Relaxed structures: amorphous SiO2/HfO2 with an oxide layer of 50% Ba and 50% Zr

Each slab has the added oxide between SiO2 below and HfO2 above. Learned potentials melted, quenched and relaxed it. DFT then relaxed only its middle, for up to 12 steps.

A slab (Ba4Hf24O108Si24Zr4), relaxed in r2SCAN:
164
Lattice="10.5 0 0 0 10.5 0 0 0 29" pbc="T T F"
O 4.016 4.548 5.146
O 9.2 5.596 5.218
O 5.059 8.904 5.226
O 1.372 5.433 5.265
O 3.246 7.139 5.325
O 6.581 5.103 5.352
O 7.426 7.683 5.391
O 5.934 2.507 5.51
O 7.062 10.428 5.464
O 8.515 2.015 5.613
O 2.529 9.743 5.604
Si 2.9 5.617 5.733
O 0.161 3.307 5.786
Si 5.436 4.038 5.817
Si 7.759 6.128 5.8
O 0.315 0.647 5.915
Si 0.003 4.905 5.939
Si 3.629 8.592 5.897
Si 6.535 8.962 5.893
Si 7.073 1.446 6.043
Si 9.963 1.967 6.316
Si 1.467 10.311 6.689
O 5.168 4.098 7.432
O 2.956 5.472 7.358
O 7.894 6.068 7.411
O 0.84 8.974 7.407
O 10.377 5.223 7.538
O 3.792 8.636 7.533
O 6.391 8.9 7.532
O 7.075 1.338 7.662
O 2.117 0.875 7.762
O 9.82 1.981 7.935
O 5.305 6.587 7.892
O 4.625 1.343 8.241
Si 4.356 5.309 8.157
Si 5.158 8.145 8.274
Si 9.157 5.873 8.391
Si 10.403 8.754 8.753
O 9.307 9.992 8.839
Si 3.151 1.247 8.895
Si 6.087 1.673 8.949
O 9.631 7.34 8.876
Si 9.69 1.049 9.24
O 8.741 4.767 9.519
O 2.802 2.7 9.551
O 6.607 3.122 9.581
O 4.313 5.235 9.763
O 5.29 8.389 9.845
O 2.981 0.065 10.007
O 0.554 0.802 10.03
O 0.942 8.767 10.008
O 8.772 1.98 10.192
O 5.949 0.782 10.334
Si 8.077 3.462 10.258
Si 1.518 10.151 10.635
Si 2.679 2.888 11.16
Si 3.993 5.543 11.314
Si 4.939 8.314 11.405
O 3.709 7.171 11.521
O 2.837 4.45 11.62
Si 5.139 0.795 11.767
O 3.96 1.997 11.763
O 1.322 2.352 11.77
O 8.143 3.863 11.832
O 4.496 9.768 11.966
O 1.538 10.065 12.23
O 5.137 5.234 12.427
O 6.086 7.824 12.421
O 5.975 1.145 13.069
Si 8.479 4.54 13.274
O 8.364 6.201 13.261
Zr 1.266 1.254 13.456
Zr 6.342 6.283 13.695
O 9.944 4.149 13.88
O 1.975 3.127 14.127
Ba 4.657 3.148 14.111
O 1.497 5.881 14.106
Ba 2.799 8.237 14.088
O 7.134 4.325 14.201
O 10.102 0.553 14.266
O 2.864 0.497 14.414
Si 1.034 4.387 14.479
Ba 6.7 0.118 15.289
O 5.32 6.872 15.316
Ba 9.92 6.842 15.362
O 0.892 4.319 16.096
O 4.411 9.361 16.067
Hf 10.072 0.121 16.187
O 1.09 9.048 16.154
O 8.611 9.027 16.168
Zr 3.095 0.524 16.377
O 4.561 1.941 16.498
O 1.188 1.427 16.569
O 8.63 1.542 16.758
Hf 5.015 7.753 17.203
O 6.917 6.784 17.58
O 3.006 7.232 17.672
Zr 1.203 3.315 17.811
O 3.121 4.442 17.847
O 10.085 7.175 17.924
O 6.533 3.877 18.028
O 9.782 4.429 17.972
O 6.417 9.314 17.959
Hf 8.28 8.24 18.143
O 2.857 9.85 18.063
Hf 8.416 2.941 18.238
Hf 1.345 8.427 18.18
O 10.038 9.737 18.151
Hf 4.595 3.081 18.269
O 2.742 2.032 18.613
O 10.357 2.122 18.901
O 4.933 6.722 19.176
O 5.049 1.44 19.345
Hf 6.63 5.565 19.383
Hf 3.071 5.801 19.376
O 7.943 1.407 19.476
Hf 10.066 5.731 19.508
Hf 6.424 0.009 19.596
Hf 3.171 0.388 19.677
Hf 9.816 0.428 19.681
O 8.267 6.783 19.703
O 1.361 6.948 19.673
O 1.277 4.389 19.811
O 8.266 4.236 20.025
O 4.718 4.298 19.985
O 8.236 9.44 19.991
O 1.261 9.844 20.024
O 4.686 9.549 20.117
O 2.997 0.228 21.686
O 6.5 0.227 21.684
O 9.997 0.228 21.689
O 2.998 5.476 21.674
O 6.5 5.477 21.674
O 9.998 5.476 21.673
O 2.999 2.947 21.873
O 6.496 2.948 21.874
O 9.997 2.949 21.875
O 2.998 8.202 21.878
O 6.497 8.201 21.878
O 9.998 8.201 21.879
Hf 1.248 4.062 22.155
Hf 4.747 4.061 22.158
Hf 8.246 4.063 22.156
Hf 1.248 9.316 22.171
Hf 4.749 9.314 22.168
Hf 8.248 9.315 22.169
Hf 2.998 1.478 23.268
Hf 6.497 1.476 23.267
Hf 9.996 1.48 23.27
Hf 2.997 6.723 23.26
Hf 6.497 6.724 23.26
Hf 9.997 6.722 23.261
O 1.249 0.182 23.645
O 4.752 0.18 23.642
O 8.246 0.181 23.645
O 1.247 5.428 23.63
O 4.749 5.427 23.631
O 8.25 5.429 23.631
O 1.248 2.624 23.685
O 4.746 2.622 23.689
O 8.245 2.624 23.686
O 1.248 7.868 23.689
O 4.746 7.868 23.69
O 8.245 7.869 23.689

A slab (Ba4Hf24O108Si24Zr4), relaxed in r2SCAN:
164
Lattice="10.5 0 0 0 10.5 0 0 0 30" pbc="T T F"
O 4.233 2.712 5.444
O 6.726 3.791 5.374
O 1.91 1.123 5.833
O 9.252 4.657 5.87
O 4.84 5.424 6.037
Si 5.255 3.833 6.059
O 0.233 6.815 6.187
O 0.331 9.541 6.209
Si 3.357 1.663 6.36
Si 7.985 3.82 6.402
O 4.16 0.255 6.588
O 8.288 2.269 6.72
O 8.543 8.26 6.662
Si 10.364 5.351 6.825
Si 10.164 8.204 6.822
Si 1.011 0.326 6.935
O 1.026 4.237 6.968
O 6.202 9.382 7.061
O 4.175 7.852 7.194
Si 4.406 6.244 7.403
Si 4.647 9.438 7.441
O 10.489 1.35 7.64
O 2.946 2.609 7.641
O 5.408 3.419 7.655
Si 7.622 9.087 7.715
O 7.623 4.59 7.792
O 3.037 5.492 7.794
Si 8.918 1.454 7.958
Si 2.288 4.052 7.969
O 8.337 10.475 8.052
O 1.908 10.267 8.159
O 9.9 5.67 8.357
O 10.433 8.205 8.436
Si 6.268 4.406 8.645
O 5.475 5.844 8.612
O 4.267 9.809 8.982
O 7.386 8.302 9.1
O 8.599 2.178 9.356
Si 10.288 6.881 9.363
O 1.872 4.006 9.53
Si 2.764 10.2 9.491
O 6.601 3.735 10.102
O 1.123 6.446 10.147
O 2.563 1.038 10.453
O 9.171 7.139 10.509
Si 7.954 2.927 10.6
Si 7.869 8.103 10.631
O 1.906 9.284 10.573
Si 1.83 5.094 10.772
O 8.391 9.562 11.223
O 10.459 0.669 11.341
Si 1.512 0.17 11.405
O 3.244 5.405 11.405
O 8.842 3.924 11.456
O 7.727 1.607 11.567
O 6.813 7.572 11.686
Si 8.917 0.444 11.852
O 0.83 4.466 11.918
Si 9.938 4.189 12.665
Ba 4.96 6.278 12.804
O 2.054 10.483 12.893
O 8.827 0.37 13.444
O 9.359 5.401 13.546
O 10.032 2.914 13.69
Ba 6.199 1.545 14.003
Ba 7.961 8.402 14.003
Si 2.247 0.368 14.445
O 3.317 1.615 14.461
O 5.298 8.14 14.893
O 0.816 0.541 15.12
Zr 9.462 1.615 15.133
O 6.841 5.983 15.138
O 3.081 9.658 15.174
Zr 8.857 5.52 15.507
O 7.862 3.092 15.611
O 9.496 7.31 15.595
O 5.081 3.009 15.687
O 2.383 3.758 15.677
O 8.044 0.199 15.775
Si 3.518 2.614 15.779
Si 4.497 9.197 15.827
O 5.541 10.451 16.19
Hf 5.975 6.913 16.768
O 10.23 4.782 16.889
O 10.152 1.953 17
O 7.15 8.553 17.046
Si 7.065 10.154 16.954
O 3.133 1.768 17.107
Zr 6.509 3.805 17.077
O 4.225 8.298 17.13
Ba 0.535 8.66 17.108
Zr 1.091 3.383 17.196
O 4.926 5.217 17.21
O 7.652 5.595 17.469
O 7.485 0.415 18.32
O 7.854 3.271 18.632
O 5.255 3.132 18.724
O 2.504 3.751 18.674
O 2.714 6.859 18.849
O 2.568 10.19 18.814
O 10.367 6.737 18.855
O 5.408 6.971 18.945
O 10.312 10.435 18.875
Hf 9.249 5.109 18.967
O 5.074 10.326 18.998
Hf 3.806 1.434 19.054
Hf 9.222 1.573 19.106
O 10.446 3.361 19.053
Hf 3.911 5.24 19.15
Hf 3.853 8.603 19.27
O 7.684 5.286 20.272
O 7.623 8.678 20.264
O 2.388 1.686 20.422
Hf 6.516 3.288 20.384
Hf 1.173 6.907 20.434
Hf 1.122 10.267 20.41
Hf 6.564 10.358 20.385
Hf 1.361 3.484 20.532
Hf 6.644 7.026 20.523
O 7.717 1.573 20.574
O 2.463 5.171 20.731
O 2.424 8.571 20.692
O 5.136 1.681 20.83
O 5.148 4.991 20.781
O 10.373 1.587 20.873
O 10.367 5.098 20.866
O 5.133 8.606 20.926
O 10.477 8.596 20.943
O 1.037 3.367 22.539
O 6.287 3.369 22.538
O 1.035 6.857 22.54
O 6.286 6.86 22.54
O 1.033 10.358 22.537
O 6.283 10.363 22.535
O 3.76 3.36 22.739
O 9.008 3.361 22.733
O 3.757 6.857 22.74
O 9.007 6.86 22.736
O 3.755 10.356 22.733
O 9.006 10.361 22.727
Hf 4.869 1.607 23.02
Hf 10.121 1.611 23.019
Hf 4.874 5.109 23.027
Hf 10.124 5.11 23.023
Hf 4.869 8.607 23.023
Hf 10.12 8.61 23.02
Hf 2.285 3.357 24.126
Hf 7.535 3.359 24.123
Hf 2.283 6.855 24.128
Hf 7.535 6.86 24.125
Hf 2.282 10.354 24.124
Hf 7.534 10.36 24.119
O 0.987 1.611 24.493
O 3.427 1.602 24.546
O 6.238 1.613 24.492
O 8.679 1.607 24.544
O 0.99 5.11 24.501
O 6.241 5.113 24.502
O 8.683 5.108 24.546
O 0.986 8.607 24.495
O 6.239 8.614 24.494
O 8.679 8.613 24.545
O 3.433 5.105 24.552
O 3.428 8.607 24.55

A slab (Ba4Hf24O108Si24Zr4), relaxed in r2SCAN:
164
Lattice="10.5 0 0 0 10.5 0 0 0 30" pbc="T T F"
O 2.177 1.953 5.219
O 4.917 3.121 5.481
O 10.025 1.533 5.637
O 7.594 2.522 5.734
O 1.139 9.95 5.739
O 7.888 10.375 5.866
Si 1.027 1.058 5.998
Si 3.613 2.255 5.992
O 4.228 0.771 6.166
Si 8.544 1.323 6.282
Si 6.32 3.353 6.318
O 6.665 4.953 6.326
O 7.317 7.693 6.263
O 0.892 7.412 6.478
O 9.104 5.886 6.599
O 3.289 8.769 6.617
O 0.946 4.78 6.82
Si 1.653 8.799 6.787
Si 7.544 6.204 6.906
Si 7.343 9.203 6.867
Si 0.102 6.146 7.128
Si 4.272 9.977 7.136
O 3.107 3.1 7.292
O 5.803 9.532 7.258
O 1.308 1.248 7.603
O 6.145 2.661 7.797
Si 2.081 4.221 7.828
O 8.712 1.345 7.927
O 8.376 9.32 8.146
O 3.034 5.487 8.183
O 1.35 9.315 8.328
O 3.615 0.023 8.521
O 7.179 6.339 8.485
Si 2.012 0.276 8.714
O 10.498 6.438 8.707
Si 8.544 0.18 9.05
O 1.569 3.809 9.297
O 5.064 4.423 9.303
Si 5.742 2.967 9.362
Si 4.058 5.665 9.389
O 4.89 7.039 9.479
O 8.954 4.892 9.907
Si 6.487 6.786 9.883
O 9.862 0.021 9.966
O 7.323 0.257 10.117
O 7.197 2.989 10.056
O 1.713 0.926 10.162
Si 10.092 5.991 10.212
O 4.72 2.069 10.293
O 9.902 2.472 10.257
O 7.013 8.213 10.338
Si 8.658 3.444 10.52
Si 1.995 4.441 10.74
O 3.119 5.631 10.711
Si 0.21 1.137 10.804
O 6.489 5.734 11.108
O 9.629 7.262 11.051
O 0.659 5.217 11.222
Si 7.185 9.549 11.23
O 2.654 3.266 11.581
O 0.962 9.165 11.666
Si 4.046 2.411 11.794
Si 10.055 8.53 11.986
O 8.486 3.598 12.13
Ba 3.534 8.824 12.091
O 8.623 9.394 12.051
O 6.024 9.717 12.291
O 0.229 1.401 12.414
O 5.17 3.286 12.543
O 3.426 1.187 12.723
Zr 6.678 4.636 12.796
O 7.676 6.24 13.52
O 10.13 8.059 13.579
Zr 9.698 3.003 13.766
O 1.228 3.349 13.906
Hf 1.827 1.349 14.032
O 3.255 5.557 14.116
Ba 7.321 8.648 14.395
O 7.814 3.496 14.502
O 9.98 5.003 14.491
O 4.772 7.708 14.513
O 1.652 9.757 14.547
O 5.803 5.116 14.781
Si 0.512 8.579 14.842
Zr 1.468 5.166 14.926
Si 4.539 6.154 14.946
O 10.136 1.506 15.061
Hf 8.175 5.391 15.282
O 1.256 7.265 15.473
O 2.656 1.939 15.673
O 9.915 9.232 15.849
O 7.697 6.97 16.415
O 4.104 6.151 16.528
Ba 3.445 8.936 16.532
Hf 9.826 0.459 16.827
Ba 6.359 2.788 16.771
O 1.277 4.508 16.776
O 8.363 4.531 17.131
O 8.061 1 17.434
Zr 2.497 2.636 17.636
O 0.912 1.338 17.7
O 4.217 1.626 17.759
Hf 7.696 6.056 18.202
O 6.07 4.742 18.429
Hf 1.189 5.881 18.387
O 9.809 6.789 18.426
O 2.554 7.295 18.391
Hf 4.469 5.799 18.499
O 5.947 7.343 18.477
O 2.837 4.543 18.676
O 9.843 9.886 18.692
O 2.707 9.984 19.018
O 6.085 10.036 19.001
Hf 7.871 0.627 19.506
Hf 0.897 0.508 19.648
Hf 4.468 0.665 19.554
O 2.514 2.011 19.688
O 6.236 1.965 19.717
O 9.646 1.783 19.822
Hf 9.668 8.027 20.094
Hf 6.162 8.276 20.218
O 0.981 6.403 20.329
O 7.911 6.592 20.271
Hf 2.703 8.224 20.262
O 4.294 6.589 20.375
O 8.02 9.204 20.396
O 0.861 9.087 20.587
O 4.412 9.213 20.673
O 0.879 3.828 21.245
O 4.413 3.867 21.23
O 7.925 3.857 21.232
O 0.952 1.286 21.534
O 7.862 1.294 21.524
O 4.366 1.354 21.488
Hf 9.638 2.805 21.669
Hf 2.651 2.877 21.68
Hf 6.174 2.852 21.651
O 2.638 7.282 22.102
O 6.139 7.282 22.096
O 9.652 7.278 22.101
Hf 0.909 5.745 22.3
Hf 4.409 5.748 22.299
Hf 7.914 5.746 22.298
O 2.658 4.759 22.797
O 6.159 4.762 22.796
O 9.658 4.755 22.806
O 9.643 9.849 22.781
O 2.642 9.853 22.778
O 6.148 9.854 22.767
Hf 0.888 0.451 23.326
Hf 4.39 0.454 23.316
Hf 7.891 0.453 23.327
O 2.648 1.789 23.481
O 6.147 1.789 23.483
O 9.649 1.785 23.499
Hf 2.645 8.185 23.907
Hf 6.146 8.19 23.902
Hf 9.649 8.181 23.909
O 0.899 6.93 24.046
O 4.399 6.934 24.039
O 7.899 6.936 24.037
O 0.894 9.371 24.627
O 4.401 9.376 24.619
O 7.888 9.374 24.627

A slab (Ba4Hf24O108Si24Zr4), relaxed in r2SCAN:
164
Lattice="10.5 0 0 0 10.5 0 0 0 29" pbc="T T F"
O 7.251 0.693 5.045
O 4.544 0.043 5.128
O 0.292 7.362 5.075
O 1.915 9.595 5.2
O 9.718 9.804 5.16
O 3.735 7.748 5.27
O 5.562 2.706 5.518
O 0.119 4.393 5.493
Si 0.486 8.895 5.645
Si 5.759 1.071 5.682
Si 3.477 9.357 5.65
Si 8.717 0.44 5.777
O 9.642 1.796 5.775
O 4.323 5.068 5.775
Si 0.344 5.976 5.972
Si 3.5 6.407 6.232
Si 5.507 4.121 6.39
O 1.92 6.02 6.449
Si 10.071 3.192 6.487
O 6.832 5.11 6.522
O 9.479 6.137 6.901
O 8.28 10.356 7.248
O 5.866 0.78 7.278
O 8.721 3.647 7.252
O 0.529 8.757 7.279
O 3.595 9.379 7.279
Si 8.234 5.179 7.389
O 0.654 3.058 7.703
O 4.152 6.838 7.659
O 6.113 8.684 7.664
O 5.189 3.599 7.898
Si 6.819 10.139 7.931
Si 4.563 8.34 8.083
O 0.574 0.648 8.275
Si 0.458 9.596 8.651
Si 1.098 2.019 8.841
O 7.963 5.622 8.913
O 2.658 1.578 9
O 9.652 9.031 9.445
Si 5.623 3.63 9.467
O 7.052 10.36 9.509
O 2.815 3.953 9.594
O 7.152 3.216 9.654
O 0.034 5.725 9.703
O 4.562 8.737 9.652
O 1.679 9.325 9.67
Si 3.302 2.494 10.139
O 2.81 6.977 10.085
O 4.878 2.387 10.212
Si 9 5.622 10.167
O 0.585 2.462 10.363
O 5.245 4.937 10.398
Zr 1.833 5.387 10.441
Si 3.825 7.992 10.855
Si 9.376 8.408 10.921
O 8.642 6.97 10.996
Si 7.436 0.143 11.07
O 8.419 1.494 11.104
Si 7.905 3.022 11.083
O 8.946 4.275 11.078
Si 1.484 9.318 11.282
O 2.763 2.126 11.639
O 0.941 0.24 11.74
O 0.338 8.219 11.653
O 8.413 9.439 11.675
Si 1.134 1.829 11.814
Si 4.582 5.51 11.786
O 4.844 7.127 11.768
O 2.953 8.942 11.851
O 6.204 0.171 12.027
O 3.003 5.187 12.065
O 6.971 3.236 12.382
O 5.251 4.97 13.127
O 0.672 2.339 13.239
Ba 4.851 1.433 13.555
Si 6.679 4.303 13.615
O 7.749 5.458 13.793
Ba 7.169 8.145 14.259
O 0.342 9.938 14.512
O 5.11 9.777 14.672
O 6.243 3.452 14.888
Zr 0.832 1.293 15.119
Ba 3.852 4.657 15.543
O 2.507 2.356 15.647
Ba 9.043 4.5 15.748
O 9.714 2.003 15.902
O 2.452 7.646 16.015
O 9.735 7.326 16.075
O 5.562 7.413 16.089
Zr 0.662 8.754 16.061
Zr 4.034 9.047 16.128
O 2.317 10.396 16.336
O 10.482 10.253 17.486
O 4.57 0.179 17.644
O 4.486 2.829 17.605
Hf 2.776 1.644 17.673
O 7.728 2.888 17.724
O 7.666 0.363 17.838
O 0.853 5.385 17.817
O 4.194 5.593 17.839
O 7.769 5.612 17.756
O 7.751 8.121 17.842
O 0.87 2.354 17.921
Hf 9.427 1.586 17.964
Hf 6.031 7 18.049
O 4.148 8.095 18.018
O 0.778 7.96 18.056
Hf 6.111 1.69 18.205
Hf 9.421 6.978 18.172
Hf 2.477 6.866 18.309
Hf 0.866 4.051 19.309
Hf 7.799 4.297 19.334
O 2.692 3.091 19.356
O 9.524 3.15 19.414
Hf 4.336 4.241 19.353
Hf 7.747 9.523 19.354
Hf 0.693 9.558 19.367
Hf 4.216 9.553 19.425
O 2.485 0.397 19.474
O 6.058 3.128 19.646
O 5.995 8.437 19.565
O 6.025 5.682 19.75
O 2.472 8.373 19.743
O 9.466 8.407 19.659
O 5.958 0.467 19.84
O 9.543 0.461 19.796
O 9.454 5.673 19.788
O 2.53 5.59 19.855
O 0.759 4.544 21.469
O 4.259 4.542 21.467
O 7.756 4.545 21.47
O 0.76 9.795 21.466
O 4.257 9.791 21.468
O 7.756 9.794 21.465
O 0.759 1.821 21.662
O 4.258 1.818 21.662
O 7.757 1.82 21.661
O 0.757 7.069 21.66
O 4.258 7.067 21.661
O 7.757 7.069 21.661
Hf 9.508 0.707 21.948
Hf 2.507 0.704 21.953
Hf 6.007 0.704 21.952
Hf 2.506 5.953 21.95
Hf 6.007 5.953 21.953
Hf 9.507 5.955 21.953
Hf 0.759 8.54 23.049
Hf 7.758 8.54 23.048
Hf 0.759 3.289 23.053
Hf 4.259 3.288 23.05
Hf 7.758 3.289 23.052
Hf 4.258 8.537 23.051
O 2.508 4.58 23.423
O 6.005 4.58 23.425
O 9.508 4.583 23.425
O 2.507 9.83 23.424
O 6.008 9.83 23.424
O 9.507 9.833 23.418
O 2.508 2.139 23.479
O 6.008 2.139 23.478
O 9.508 2.141 23.477
O 2.507 7.389 23.475
O 6.008 7.389 23.477
O 9.508 7.392 23.476

A slab (Ba4Hf24O108Si24Zr4), relaxed in r2SCAN:
164
Lattice="10.5 0 0 0 10.5 0 0 0 29" pbc="T T F"
O 6.674 5.241 5.011
O 9.338 4.465 5.151
O 8.583 6.984 5.24
O 5.724 2.921 5.255
O 5.652 0.36 5.384
O 0.932 2.723 5.527
O 3.814 4.537 5.466
O 0.122 8.522 5.482
O 7.84 9.416 5.478
Si 8.158 5.497 5.64
O 5.369 8.294 5.631
O 1.144 0.239 5.725
Si 5.435 4.437 5.709
O 3.397 1.702 5.818
O 3.029 6.829 5.847
Si 9.041 8.372 5.896
Si 5.002 1.686 6.001
Si 6.322 9.556 6.044
Si 0.051 3.935 6.105
Si 1.845 1.586 6.228
O 1.177 5.092 6.327
Si 1.333 9.261 6.329
Si 2.759 5.348 6.428
O 2.973 9.179 6.372
Si 4.019 7.942 6.463
O 5.596 4.886 7.272
O 8.157 5.403 7.268
O 5.412 1.902 7.546
O 9.838 3.473 7.5
O 8.956 8.503 7.518
O 6.14 9.698 7.662
O 1.737 1.59 7.847
O 4.577 7.365 7.899
O 0.969 8.95 7.886
O 3.217 5.222 8.011
Si 8.679 4.283 8.318
Si 4.744 5.787 8.325
Si 9.995 9.21 8.531
O 9.903 0.354 8.58
O 7.448 3.324 8.776
Si 6.122 2.425 8.873
Si 0.785 1.132 9.098
Si 5.747 10.137 9.145
O 4.159 10.449 9.191
O 6.581 1.011 9.567
O 9.261 5.077 9.558
O 4.977 3.123 9.744
O 5.332 5.73 9.792
O 9.814 8.647 10.024
O 1.719 0.206 10.082
O 0.189 2.282 10.112
O 6.148 9.14 10.348
O 2.378 3.637 10.379
Si 3.272 0.1 10.556
Si 3.827 3.07 10.889
Si 1 3.259 11.165
Si 9.102 5.135 11.166
O 3.722 1.491 11.29
O 3.759 9.385 11.513
O 7.712 4.462 11.645
O 9.009 6.682 11.61
Si 9.895 8.074 11.568
O 10.479 4.415 11.659
Ba 8.165 0.802 11.798
Zr 5.841 5.405 11.77
Si 5.329 8.906 11.784
O 4.35 4.026 12.072
O 5.456 7.344 12.137
O 0.836 7.869 12.205
O 1.546 2.579 12.509
O 9.151 9.071 12.609
O 5.978 9.775 12.959
O 1.639 0.063 13.421
Si 1.099 1.546 13.725
O 6.049 5.324 13.747
O 10.006 1.715 13.798
O 7.521 1.992 13.894
Zr 0.577 8.779 14.105
Ba 7.5 7.76 14.367
Ba 3.005 4.682 14.566
Zr 6.997 3.749 14.658
Ba 4.062 0.153 14.775
O 1.916 2.123 15.004
O 10.125 7.211 15.011
O 2.371 8.301 14.98
O 5.135 3.064 15.126
O 9.985 10.005 15.213
Hf 8.751 1.084 15.346
O 8.236 5.201 15.445
O 0.765 4.576 16.148
O 7.576 10.103 16.118
O 7.374 2.689 16.456
Hf 9.786 5.843 16.453
Si 2.677 7.984 16.545
O 3.035 6.415 16.721
O 3.231 3.477 16.933
O 3.899 8.99 16.947
O 9.809 1.756 16.972
Zr 1.347 2.598 16.99
Hf 5.223 2.88 17.109
O 1.525 8.458 17.594
O 2.046 0.93 17.705
O 4.823 1.053 17.843
O 5.081 4.757 17.837
O 9.235 7.566 17.881
Hf 8.339 9.552 17.882
O 9.356 4.497 18.09
Hf 8.516 2.613 18.339
Hf 3.01 5.143 18.299
Hf 3.083 10.011 18.556
O 6.864 8.643 18.663
O 1.597 3.646 18.806
O 7.737 0.722 18.882
O 6.611 2.947 18.861
O 1.386 6.154 19.092
Hf 0.569 8.013 19.469
Hf 5.764 1.029 19.677
Hf 0.087 4.572 19.713
Hf 5.664 4.533 19.774
O 7.129 5.776 19.788
Hf 7.893 7.5 19.897
O 9.361 9.156 19.891
O 1.874 9.345 19.949
O 4.044 5.723 19.982
O 4.512 10.008 20.022
O 9.51 2.839 20.085
O 4.597 2.647 20.188
O 9.644 6.371 20.244
O 0.431 0.895 21.812
O 5.679 0.886 21.807
O 0.424 4.403 21.809
O 5.673 4.389 21.802
O 0.432 7.909 21.819
O 5.681 7.885 21.81
O 3.15 0.893 22.004
O 8.4 0.893 22.008
O 3.144 4.392 21.995
O 8.396 4.399 22.002
O 3.151 7.895 22.007
O 8.402 7.897 22.014
Hf 4.26 2.643 22.284
Hf 9.51 2.648 22.289
Hf 4.264 6.142 22.285
Hf 9.514 6.147 22.298
Hf 4.266 9.643 22.291
Hf 9.518 9.648 22.303
Hf 1.677 0.896 23.397
Hf 6.926 0.891 23.395
Hf 1.676 4.396 23.392
Hf 6.922 4.392 23.39
Hf 1.682 7.897 23.402
Hf 6.927 7.89 23.399
O 2.82 2.647 23.814
O 5.625 2.643 23.761
O 8.067 2.644 23.814
O 0.376 2.655 23.763
O 2.826 6.142 23.813
O 5.629 6.135 23.764
O 8.072 6.14 23.823
O 0.383 6.152 23.772
O 2.825 9.648 23.819
O 5.63 9.639 23.768
O 8.072 9.644 23.825
O 0.382 9.655 23.783

A slab (Ba4Hf24O108Si24Zr4), relaxed in r2SCAN:
164
Lattice="10.5 0 0 0 10.5 0 0 0 29" pbc="T T F"
O 9.456 5.36 5.176
O 6.75 5.894 5.197
O 4.896 7.964 5.171
O 4.37 0.25 5.472
O 0.571 7.324 5.472
O 1.628 4.806 5.558
O 4.18 5.397 5.63
O 2.514 9.02 5.573
Si 5.356 6.507 5.791
O 6.089 2.103 5.938
O 3.513 2.834 5.917
Si 0.357 5.767 5.911
Si 4.083 9.208 5.896
O 0.042 10.028 5.926
Si 8.049 5.33 6.002
Si 1.043 8.726 6.132
Si 3.06 4.377 6.23
Si 4.574 1.642 6.29
O 7.927 3.803 6.511
O 8.487 1.21 6.708
Si 7.349 2.369 6.919
Si 9.803 0.37 7.13
O 8.207 6.273 7.323
O 5.62 6.753 7.373
O 0.142 5.611 7.532
O 4.476 9.098 7.477
O 1.114 8.47 7.725
O 0.369 1.413 7.834
O 4.504 1.344 7.895
O 2.906 4.525 7.854
Si 4.758 7.742 8.311
O 9.441 9.755 8.259
Si 9.351 6.058 8.437
O 6.78 2.412 8.455
O 3.315 7.041 8.477
Si 0.017 8.71 8.882
Si 3.035 5.581 9.049
Si 5.452 1.731 9.127
O 9.54 7.455 9.199
Si 0.64 1.669 9.418
O 9.477 5.025 9.746
O 0.874 3.208 9.796
O 5.345 7.789 9.83
O 1.926 0.794 9.924
O 4.361 5.343 9.94
O 1.663 5.645 9.899
O 5.954 0.462 9.964
O 9.755 1.177 10.096
O 4.611 2.727 10.116
O 0.67 8.984 10.319
Si 0.484 4.647 10.426
Si 4.919 6.56 10.911
Si 2.683 0.578 11.366
O 4.15 10.488 11.47
Si 5.827 0.54 11.621
Si 9.1 1.086 11.572
O 7.522 1.225 11.621
O 6.276 6.128 11.636
Si 4.151 2.827 11.703
O 3.674 6.921 11.903
Si 0.47 9.306 11.884
O 2.734 2.084 11.985
O 0.602 4.819 12.027
O 9.561 10.095 12.117
Ba 7.339 3.856 12.197
O 4.056 4.27 12.332
Ba 7.916 7.81 12.344
O 5.383 1.991 12.388
O 9.73 2.315 12.378
O 1.715 10.2 12.36
O 6.285 9.834 12.636
O 0.282 7.946 12.721
Zr 2.591 5.557 12.963
Zr 0.012 3.106 14.089
O 1.894 3.905 14.123
Si 0.166 7.498 14.334
Si 6.358 9.884 14.316
O 8.593 3.777 14.425
O 1.399 6.499 14.521
O 9.272 6.704 14.468
O 6.299 8.276 14.602
O 3.743 5.794 14.733
O 7.896 10.384 14.683
O 5.344 0.43 14.892
O 0.21 1.342 14.954
O 0.167 8.837 15.243
Ba 2.914 0.371 15.511
Hf 5.169 6.879 15.583
O 6.725 5.551 15.654
Hf 9.474 10.466 15.799
Hf 2.171 4.771 15.95
Zr 8.66 5.269 15.892
O 0.131 4.131 15.984
O 3.975 8.461 16.144
O 3.542 3.356 16.209
Ba 6.44 2.548 16.276
O 9.03 1.344 17.324
O 9.043 9.335 17.392
O 4.742 6.473 17.529
O 9.177 6.568 17.46
O 4.738 1.175 17.619
O 1.708 6.56 17.554
O 1.615 1.47 17.713
O 8.532 4.067 17.688
O 1.61 9.218 17.651
O 1.743 3.956 17.843
Hf 3.261 7.967 17.917
Hf 10.418 2.824 18.002
Hf 10.465 8.097 18.047
Hf 3.555 2.811 18.202
O 5.399 3.764 18.298
O 6.899 9.534 18.958
Hf 8.581 0.144 19.143
Hf 1.686 0.148 19.234
Hf 8.776 5.484 19.163
O 3.587 9.499 19.171
Zr 5.344 0.193 19.255
Hf 1.678 5.364 19.326
Hf 5.08 5.427 19.253
O 10.4 4.239 19.473
O 10.38 9.497 19.518
O 10.368 1.557 19.646
O 6.939 6.22 19.624
O 7.01 1.461 19.711
O 3.362 4.276 19.659
O 3.346 6.786 19.697
O 10.433 6.789 19.686
O 3.316 1.485 19.785
O 1.656 0.316 21.372
O 5.166 0.316 21.374
O 8.657 0.315 21.377
O 1.656 5.566 21.373
O 5.163 5.567 21.375
O 8.657 5.564 21.376
O 1.656 2.84 21.565
O 5.158 2.841 21.567
O 8.655 2.839 21.573
O 1.658 8.091 21.565
O 5.16 8.091 21.568
O 8.659 8.09 21.57
Hf 3.408 1.727 21.856
Hf 6.907 1.724 21.862
Hf 10.406 1.725 21.859
Hf 3.409 6.977 21.857
Hf 6.909 6.974 21.86
Hf 10.407 6.976 21.858
Hf 1.657 4.311 22.954
Hf 5.158 4.311 22.957
Hf 8.657 4.31 22.96
Hf 1.66 9.561 22.955
Hf 5.162 9.561 22.957
Hf 8.66 9.56 22.959
O 3.409 0.353 23.325
O 6.908 0.351 23.335
O 10.408 0.353 23.332
O 3.407 5.603 23.326
O 6.907 5.601 23.334
O 10.406 5.603 23.331
O 3.406 3.163 23.381
O 6.905 3.16 23.387
O 10.408 3.162 23.384
O 3.409 8.413 23.382
O 6.909 8.41 23.386
O 10.411 8.412 23.383
